Relaxed crystal structures

PbV2O7 (R-3), relaxed in r2SCAN+U:
{"group": "R-3", "cell": {"a": 5.33, "c": 21.501}, "sites": [["Pb", "3a", 0, 0, 0], ["V", "6c", 0, 0, 0.4179], ["O", "3b", 0, 0, 0.5], ["O", "18f", 0.2956, 0.3503, 0.0586]]}

CrVO5 (Cm), relaxed in r2SCAN+U:
{"group": "Cm", "cell": {"a": 11.066, "b": 3.575, "c": 4.594, "beta": 88.91}, "sites": [["V", "2a", 0.15, 0, 0.107], ["Cr", "2a", 0.8499, 0, 0.8717], ["O", "2a", 0.0006, 0, 0.0028], ["O", "2a", 0.1472, 0, 0.4506], ["O", "2a", 0.8566, 0, 0.536], ["O", "2a", 0.3241, 0, -0.0169], ["O", "2a", 0.6865, 0, -0.0025]]}

MnVO5 (Cm), relaxed in r2SCAN+U:
{"group": "Cm", "cell": {"a": 10.899, "b": 3.655, "c": 4.505, "beta": 88.1}, "sites": [["V", "2a", 0.15, 0, 0.109], ["Mn", "2a", 0.8465, 0, 0.882], ["O", "2a", -0.0022, 0, 0.0066], ["O", "2a", 0.1454, 0, 0.459], ["O", "2a", 0.8533, 0, 0.5293], ["O", "2a", 0.3218, 0, 0.9674], ["O", "2a", 0.6842, 0, 1.0082]]}

CrVO5 (Cm), relaxed in r2SCAN:
{"group": "Cm", "cell": {"a": 11.062, "b": 3.566, "c": 4.592, "beta": 89.09}, "sites": [["V", "2a", 0.15, 0, 0.107], ["Cr", "2a", 0.8498, 0, 0.8722], ["O", "2a", 0.0006, 0, 0.0032], ["O", "2a", 0.1475, 0, 0.4506], ["O", "2a", 0.8578, 0, 0.5369], ["O", "2a", 0.3251, 0, 0.9844], ["O", "2a", 0.6864, 0, 0.996]]}

CrVO5 (Pmn21), relaxed in r2SCAN+U:
{"group": "Pmn2_1", "cell": {"a": 3.572, "b": 4.567, "c": 11.144}, "sites": [["V", "2a", 0, 0.1032, 0.149], ["Cr", "2a", 0, 0.131, 0.8472], ["O", "2a", 0, -0.0011, -0.0009], ["O", "2a", 0, 0.4484, 0.148], ["O", "2a", 0, 0.4682, 0.8528], ["O", "2a", 0, 0.9796, 0.3224], ["O", "2a", 0, 0.0051, 0.6851]]}

CrVO5 (P4/n), relaxed in r2SCAN+U:
{"group": "P4/n", "origin": 2, "cell": {"a": 6.175, "c": 4.62}, "sites": [["V", "2a", 0.25, 0.75, 0], ["Cr", "2c", 0.25, 0.25, 0.321], ["O", "2c", 0.25, 0.25, 0.656], ["O", "8g", 0.3084, 0.5327, 0.2146]]}
